Relaxed structures: F-43m YNiSb(110) on Fm-3m Xe(110)

1 cell of YNiSb(110) on 1 of Xe(110), with [1-10] along [1-10]; the film is strained by −3.0% and −3.0% in the plane and +2.2% along its normal. The learned potential PET-MAD placed the film on the substrate, for up to three pairs of terminations. DFT then relaxed up to 6 Å on each side of the interface, with the rest of the substrate held and the rest of the film rigid, and the same atoms of each slab alone.

The interface (10 Ni, 10 Sb, 9 Xe and 10 Y atoms), relaxed in r2SCAN+rVV10:
39
Lattice="4.3282 0 0 0 6.1209 0 0 0 53.76" pbc="T T F"
Xe 4.308 0.002 6.513
Xe 2.14 3.061 8.77
Xe 4.302 6.117 10.98
Xe 2.164 3.061 13.202
Xe 0 0 15.366
Xe 2.164 3.061 17.53
Xe 4.314 6.084 19.662
Xe 2.267 2.992 21.932
Xe 0.095 6.022 23.9
Sb 2.281 2.915 26.548
Y 2.281 5.942 26.709
Ni 0.117 1.432 26.875
Y 0.118 2.887 28.934
Sb 0.118 5.957 28.949
Ni 2.282 4.506 28.957
Ni 0.118 1.393 31.234
Sb 2.282 2.919 31.228
Y 2.283 5.961 31.231
Y 0.118 2.888 33.507
Ni 2.283 4.45 33.506
Sb 0.119 5.971 33.506
Ni 0.118 1.39 35.786
Sb 2.283 2.911 35.786
Y 2.282 5.949 35.787
Y 0.118 2.888 38.067
Ni 2.283 4.45 38.066
Sb 0.119 5.971 38.066
Ni 0.118 1.39 40.346
Sb 2.283 2.911 40.346
Y 2.282 5.949 40.347
Y 0.118 2.888 42.626
Ni 2.283 4.45 42.626
Sb 0.119 5.971 42.626
Ni 0.119 1.413 44.9
Sb 2.281 2.9 44.913
Y 2.283 5.956 44.891
Ni 2.282 4.509 46.998
Y 0.115 2.849 47.208
Sb 0.119 5.924 47.259

The strained slab of F-43m YNiSb(110) alone (10 Ni, 10 Sb and 10 Y atoms), relaxed in r2SCAN+rVV10:
30
Lattice="4.3282 0 0 0 6.1209 0 0 0 34.56" pbc="T T F"
Sb 2.289 2.879 6.913
Y 2.289 5.927 7.011
Ni 0.125 1.409 7.229
Y 0.125 2.874 9.294
Ni 2.289 4.495 9.302
Sb 0.125 5.939 9.278
Ni 0.125 1.38 11.587
Sb 2.289 2.906 11.577
Y 2.289 5.948 11.569
Y 0.125 2.879 13.852
Ni 2.289 4.44 13.852
Sb 0.126 5.961 13.852
Ni 0.125 1.38 16.132
Sb 2.29 2.901 16.132
Y 2.289 5.939 16.132
Y 0.125 2.879 18.412
Ni 2.289 4.44 18.412
Sb 0.126 5.961 18.412
Ni 0.125 1.38 20.692
Sb 2.29 2.901 20.692
Y 2.289 5.939 20.692
Y 0.125 2.879 22.972
Ni 2.289 4.44 22.972
Sb 0.126 5.961 22.971
Ni 0.125 1.403 25.245
Y 2.289 5.946 25.236
Sb 2.287 2.89 25.259
Ni 2.289 4.499 27.343
Y 0.122 2.84 27.553
Sb 0.126 5.914 27.604
